Relaxed structures: Fd-3m NdPt2(110) on R-3c LaAlO3(10-14)

1 cell of NdPt2(110) on 1 of LaAlO3(10-14), with [1-10] along [1-210]; the film is strained by −2.2% and −2.4% in the plane and +2.8% along its normal. The learned potential PET-MAD placed the film on the substrate, for up to three pairs of terminations. DFT then relaxed up to 6 Å on each side of the interface, with the rest of the substrate held and the rest of the film rigid, and the same atoms of each slab alone.

The interface (14 Al, 14 La, 10 Nd, 42 O and 20 Pt atoms), relaxed in r2SCAN+rVV10:
100
Lattice="5.3496 0 0 0 7.5583 0 0 0 46.08" pbc="T T F"
O 1.676 3.75 6.766
O 3.669 7.53 6.768
O 0.037 1.844 7.739
La 2.666 1.843 7.716
La 2.683 5.625 7.715
O 5.315 5.625 7.737
Al 0.211 3.741 7.857
Al 5.137 7.52 7.858
O 3.907 3.704 8.866
O 1.441 7.483 8.871
O 4.159 0.001 9.367
O 1.188 3.781 9.366
O 2.598 1.855 10.444
Al 2.676 3.744 10.449
O 2.753 5.633 10.444
Al 2.672 7.523 10.45
La 0.007 1.851 10.47
La 5.341 5.63 10.47
O 4.128 3.674 11.663
O 1.222 7.453 11.664
O 3.88 0.045 11.931
O 1.469 3.824 11.931
O 0.15 1.861 13.125
La 2.675 1.861 13.125
Al 0 3.75 13.125
La 2.675 5.64 13.125
O 5.199 5.64 13.125
Al 0 7.53 13.125
O 3.937 3.647 14.384
O 1.413 7.427 14.384
O 4.087 0.081 14.535
O 1.262 3.861 14.535
La 0 1.868 15.794
O 2.524 1.868 15.794
Al 2.675 3.758 15.794
La 0 5.647 15.794
O 2.825 5.647 15.794
Al 2.675 7.537 15.794
O 4.087 3.655 17.054
O 1.262 7.434 17.054
O 3.937 0.089 17.204
O 1.413 3.868 17.204
O 0.15 1.875 18.464
La 2.675 1.875 18.464
Al 0 3.765 18.464
La 2.675 5.654 18.464
O 5.199 5.654 18.464
Al 0 7.544 18.464
O 3.897 3.673 19.682
O 1.45 7.479 19.686
O 4.119 0.077 19.926
O 1.227 3.836 19.931
La 0.005 1.888 21.118
Al 2.691 3.793 21.142
O 2.765 5.662 21.113
Al 2.663 7.53 21.143
O 2.593 1.884 21.176
La 5.345 5.668 21.155
O 4.156 3.766 22.297
O 1.208 7.473 22.306
O 1.493 3.873 22.691
O 3.869 7.54 22.684
O 0.052 1.889 23.643
Al 0.083 0.004 23.774
La 2.671 1.891 23.755
Al 5.274 3.768 23.772
O 5.304 5.668 23.834
La 2.686 5.674 23.932
O 1.53 0.047 24.925
O 3.827 3.696 24.92
Pt 4.034 0.07 26.288
Pt 1.328 3.706 26.288
Nd 1.331 0.735 27.07
Nd 4.031 3.028 27.07
Pt 2.68 5.662 27.726
Pt 0.005 5.661 27.761
Pt 4.003 0.005 29.052
Pt 1.358 3.758 29.051
Nd 4.019 4.628 30.343
Nd 1.339 6.692 30.342
Pt 0.004 1.883 30.413
Pt 2.678 1.881 30.422
Pt 1.342 3.768 31.789
Pt 4.018 7.553 31.786
Nd 1.347 0.912 33.192
Nd 4.016 2.848 33.194
Pt 0.006 5.663 33.192
Pt 2.685 5.658 33.19
Pt 4.02 0 34.626
Pt 1.345 3.763 34.622
Nd 4.025 4.602 36.005
Nd 1.348 6.717 36.005
Pt 0.012 1.879 36.099
Pt 2.686 1.888 36.099
Pt 4.018 0.331 37.857
Pt 1.345 3.441 37.855
Pt 0.012 5.67 38.523
Pt 2.69 5.658 38.522
Nd 1.344 0.708 39.141
Nd 4.023 3.075 39.153

The strained slab of Fd-3m NdPt2(110) alone (10 Nd and 20 Pt atoms), relaxed in r2SCAN+rVV10:
30
Lattice="5.3496 0 0 0 7.5583 0 0 0 26.88" pbc="T T F"
Nd 4.012 3.297 6.863
Pt 1.338 3.775 7.347
Pt 4.012 0.483 7.506
Nd 1.337 1.127 8.54
Pt 2.68 5.747 8.61
Pt 5.345 5.745 8.61
Pt 1.338 3.833 10.027
Pt 4.014 7.522 10.101
Nd 4.013 4.526 11.092
Pt 0.013 1.857 11.44
Pt 2.664 1.856 11.44
Nd 1.338 6.593 11.404
Pt 1.338 3.762 12.791
Pt 4.014 7.548 12.788
Nd 1.343 0.906 14.194
Nd 4.012 2.843 14.196
Pt 0.002 5.658 14.194
Pt 2.681 5.653 14.192
Pt 1.341 3.757 15.624
Pt 4.016 7.552 15.628
Nd 4.021 4.596 17.007
Nd 1.344 6.712 17.006
Pt 0.008 1.873 17.101
Pt 2.682 1.882 17.101
Pt 4.014 0.325 18.859
Pt 1.341 3.435 18.857
Pt 0.008 5.664 19.525
Pt 2.686 5.652 19.524
Nd 1.34 0.703 20.143
Nd 4.019 3.07 20.155

The interface (14 Al, 14 La, 10 Nd, 42 O and 20 Pt atoms), relaxed in r2SCAN+rVV10:
100
Lattice="5.3496 0 0 0 7.5583 0 0 0 48" pbc="T T F"
O 1.676 3.75 7.383
O 3.669 7.53 7.385
La 2.666 1.843 8.333
La 2.683 5.625 8.333
O 0.037 1.844 8.357
O 5.315 5.625 8.354
Al 0.211 3.741 8.474
Al 5.137 7.52 8.475
O 3.907 3.704 9.484
O 1.441 7.483 9.489
O 4.159 0.001 9.985
O 1.188 3.781 9.983
La 0.007 1.851 11.088
O 2.598 1.855 11.061
Al 2.676 3.744 11.066
O 2.753 5.633 11.062
La 5.341 5.63 11.088
Al 2.672 7.523 11.067
O 4.128 3.674 12.28
O 1.222 7.453 12.281
O 3.88 0.045 12.548
O 1.469 3.824 12.548
O 0.15 1.861 13.742
La 2.675 1.861 13.742
Al 0 3.75 13.742
La 2.675 5.64 13.742
O 5.199 5.64 13.742
Al 0 7.53 13.742
O 3.937 3.647 15.002
O 1.413 7.427 15.002
O 4.087 0.081 15.152
O 1.262 3.861 15.152
La 0 1.868 16.412
O 2.524 1.868 16.412
Al 2.675 3.758 16.412
La 0 5.647 16.412
O 2.825 5.647 16.412
Al 2.675 7.537 16.412
O 4.087 3.655 17.672
O 1.262 7.434 17.672
O 3.937 0.089 17.822
O 1.413 3.868 17.822
O 0.15 1.875 19.081
La 2.675 1.875 19.081
Al 0 3.765 19.081
La 2.675 5.654 19.081
O 5.199 5.654 19.081
Al 0 7.544 19.081
O 3.878 3.668 20.278
O 1.439 7.476 20.316
O 4.113 0.082 20.534
O 1.213 3.84 20.567
La 0.018 1.865 21.726
O 2.782 5.665 21.727
O 2.58 1.883 21.794
Al 2.69 3.798 21.76
La 0.009 5.696 21.778
Al 2.668 7.525 21.767
O 4.178 3.737 22.855
O 1.221 7.478 22.951
O 3.907 0.011 23.281
O 1.534 3.895 23.363
O 0.155 1.939 24.321
Al 5.239 3.78 24.293
La 2.688 1.835 24.358
O 5.31 5.638 24.448
Al 0.088 0.015 24.464
La 2.724 5.697 24.635
O 1.581 0.04 25.543
O 3.854 3.641 25.512
Pt 4.197 7.477 26.859
Nd 4.225 2.799 27.584
Nd 1.526 0.429 27.827
Pt 0.233 5.304 28.236
Pt 2.879 5.373 28.242
Pt 1.607 3.194 29.105
Pt 4.28 7.205 29.585
Pt 0.282 1.582 30.829
Pt 2.943 1.592 30.824
Nd 4.292 4.304 30.79
Nd 1.61 6.342 30.873
Pt 1.608 3.519 32.173
Pt 4.279 7.332 32.294
Nd 1.607 0.653 33.608
Nd 4.287 2.589 33.607
Pt 0.276 5.401 33.605
Pt 2.946 5.396 33.606
Pt 4.284 7.307 34.984
Pt 1.609 3.528 35.068
Nd 1.608 6.342 36.418
Pt 0.281 1.604 36.469
Pt 2.939 1.604 36.466
Nd 4.28 4.248 36.558
Pt 4.286 7.237 37.74
Pt 1.611 3.15 38.283
Pt 0.289 5.338 39.096
Pt 2.926 5.344 39.095
Nd 1.601 0.512 39.537
Nd 4.275 2.945 39.959
Pt 4.279 0.076 40.381

The strained slab of Fd-3m NdPt2(110) alone (10 Nd and 20 Pt atoms), relaxed in r2SCAN+rVV10:
30
Lattice="5.3496 0 0 0 7.5583 0 0 0 26.88" pbc="T T F"
Pt 4.312 7.494 6.77
Nd 4.312 2.659 7.672
Nd 1.638 0.427 7.76
Pt 0.31 5.298 8.073
Pt 2.966 5.299 8.074
Pt 1.638 3.179 8.929
Pt 4.314 7.184 9.4
Pt 0.308 1.576 10.642
Pt 2.971 1.577 10.639
Nd 4.315 4.324 10.673
Nd 1.639 6.31 10.723
Pt 1.64 3.486 12.027
Pt 4.312 7.302 12.108
Nd 1.638 0.629 13.447
Nd 4.318 2.565 13.445
Pt 0.306 5.377 13.443
Pt 2.977 5.372 13.445
Pt 4.314 7.283 14.822
Pt 1.64 3.504 14.906
Pt 0.312 1.58 16.307
Pt 2.97 1.581 16.304
Nd 1.639 6.318 16.256
Nd 4.311 4.224 16.396
Pt 4.317 7.213 17.578
Pt 1.642 3.126 18.121
Pt 0.32 5.314 18.934
Pt 2.956 5.321 18.933
Nd 1.632 0.488 19.375
Nd 4.305 2.922 19.797
Pt 4.309 0.052 20.219

The interface (14 Al, 14 La, 10 Nd, 42 O and 20 Pt atoms), relaxed in r2SCAN+rVV10:
100
Lattice="5.3496 0 0 0 7.5583 0 0 0 46.08" pbc="T T F"
O 3.652 3.746 6.765
O 1.693 7.523 6.762
O 0.055 1.879 7.726
La 2.665 1.887 7.729
La 2.684 5.663 7.729
O 5.296 5.656 7.728
Al 5.129 3.759 7.85
Al 0.22 7.539 7.849
O 3.93 0.034 8.907
O 1.417 3.813 8.912
O 4.14 3.696 9.339
O 1.208 7.476 9.338
La 0.002 1.863 10.477
O 2.571 1.865 10.456
Al 2.689 3.753 10.461
O 2.78 5.645 10.454
La 5.347 5.641 10.479
Al 2.66 7.532 10.461
O 4.055 0.058 11.751
O 1.296 3.838 11.753
O 3.959 3.661 11.861
O 1.392 7.439 11.862
O 0.15 1.861 13.136
La 2.675 1.861 13.136
Al 0 3.75 13.136
La 2.675 5.64 13.136
O 5.199 5.64 13.136
Al 0 7.53 13.136
O 3.937 3.647 14.396
O 1.413 7.427 14.396
O 4.087 0.081 14.546
O 1.262 3.861 14.546
La 0 1.868 15.806
O 2.524 1.868 15.806
Al 2.675 3.758 15.806
La 0 5.647 15.806
O 2.825 5.647 15.806
Al 2.675 7.537 15.806
O 4.087 3.655 17.066
O 1.262 7.434 17.066
O 3.937 0.089 17.216
O 1.413 3.868 17.216
O 0.15 1.875 18.476
La 2.675 1.875 18.476
Al 0 3.765 18.476
La 2.675 5.654 18.476
O 5.199 5.654 18.476
Al 0 7.544 18.476
O 3.997 0.065 19.792
O 1.358 3.878 19.785
O 1.323 7.439 19.843
O 4.033 3.686 19.851
O 2.558 1.871 21.117
La 0 5.655 21.13
Al 2.702 0.004 21.153
La 5.348 1.874 21.171
Al 2.64 3.742 21.153
O 2.78 5.649 21.191
O 4.1 0.09 22.371
O 1.225 3.777 22.357
O 1.438 7.535 22.645
O 3.889 3.642 22.659
O 5.274 5.645 23.656
Al 0.079 3.768 23.799
La 2.678 5.642 23.76
Al 5.256 7.531 23.801
O 0.064 1.865 23.86
La 2.658 1.859 23.928
O 1.53 3.85 24.949
O 3.806 7.49 24.957
Pt 4.022 3.816 26.287
Pt 1.313 7.467 26.287
Nd 1.317 4.51 27.092
Nd 4.018 6.792 27.09
Pt 2.668 1.871 27.737
Pt 5.343 1.866 27.77
Pt 3.995 3.776 29.053
Pt 1.348 7.523 29.057
Nd 4.011 0.836 30.352
Nd 1.332 2.899 30.35
Pt 2.671 5.647 30.428
Pt 5.346 5.648 30.419
Pt 4.01 3.76 31.792
Pt 1.335 7.533 31.795
Pt 2.677 1.865 33.196
Pt 5.347 1.87 33.198
Nd 1.339 4.676 33.198
Nd 4.008 6.613 33.2
Pt 4.012 3.764 34.633
Pt 1.337 7.528 34.628
Nd 4.017 0.808 36.011
Nd 1.34 2.924 36.011
Pt 0.004 5.643 36.106
Pt 2.678 5.652 36.106
Pt 4.01 4.095 37.864
Pt 1.337 7.205 37.862
Pt 0.005 1.876 38.529
Pt 2.682 1.864 38.529
Nd 1.336 4.473 39.148
Nd 4.015 6.84 39.16
